Relaxed structures: Fm-3m CsF(110) on F-43m CdS(110)

1 cell of CsF(110) on 1 of CdS(110), with [1-10] along [1-10]; the film is strained by −1.5% and −1.5% in the plane and +1.5% along its normal. The learned potential PET-MAD placed the film on the substrate, for up to three pairs of terminations. DFT then relaxed up to 6 Å on each side of the interface, with the rest of the substrate held and the rest of the film rigid, and the same atoms of each slab alone.

The interface (11 Cd, 9 Cs, 9 F and 11 S atoms), relaxed in r2SCAN+rVV10:
40
Lattice="4.1451 0 0 0 5.862 0 0 0 53.76" pbc="T T F"
S 2.08 1.59 6.766
Cd 0.007 0.443 7.414
Cd 2.078 2.965 8.863
S 0.005 4.418 9.032
S 2.076 1.511 11.003
Cd 0.003 0.048 11.097
Cd 2.072 2.931 13.108
S 0 4.396 13.108
Cd 0 0 15.18
S 2.072 1.466 15.18
Cd 2.072 2.931 17.253
S 0 4.396 17.253
Cd 0 0 19.325
S 2.072 1.466 19.325
Cd 2.072 2.931 21.398
S 0 4.396 21.398
S 2.069 1.456 23.455
Cd 4.141 5.854 23.473
Cd 2.065 2.917 25.522
S 4.138 4.39 25.56
Cd 4.135 0.185 27.436
S 2.062 1.56 27.619
F 4.139 5.625 29.672
Cs 4.129 2.853 29.976
Cs 2.069 5.785 31.832
F 2.053 2.841 32.046
F 4.136 5.781 34.033
Cs 4.121 2.852 34.122
F 2.053 2.853 36.225
Cs 2.053 5.784 36.225
Cs 4.125 2.853 38.361
F 4.125 5.784 38.361
F 2.053 2.853 40.497
Cs 2.053 5.784 40.497
F 4.129 5.784 42.605
Cs 4.112 2.853 42.665
Cs 2.065 5.791 44.785
F 2.046 2.86 44.941
F 4.138 5.781 46.739
Cs 4.123 2.854 46.945

The strained slab of Fm-3m CsF(110) alone (9 Cs and 9 F atoms), relaxed in r2SCAN+rVV10:
18
Lattice="4.1451 0 0 0 5.862 0 0 0 30.24" pbc="T T F"
Cs 4.108 2.849 6.582
F 4.127 5.781 6.751
F 2.036 2.85 8.571
Cs 2.054 5.781 8.717
Cs 4.115 2.852 10.844
F 4.122 5.783 10.906
F 2.046 2.854 13.002
Cs 2.046 5.785 13.002
Cs 4.118 2.854 15.139
F 4.118 5.785 15.139
F 2.046 2.854 17.275
Cs 2.046 5.785 17.275
Cs 4.105 2.853 19.443
F 4.122 5.784 19.383
Cs 2.058 5.792 21.563
F 2.039 2.861 21.719
F 4.131 5.782 23.516
Cs 4.116 2.855 23.723
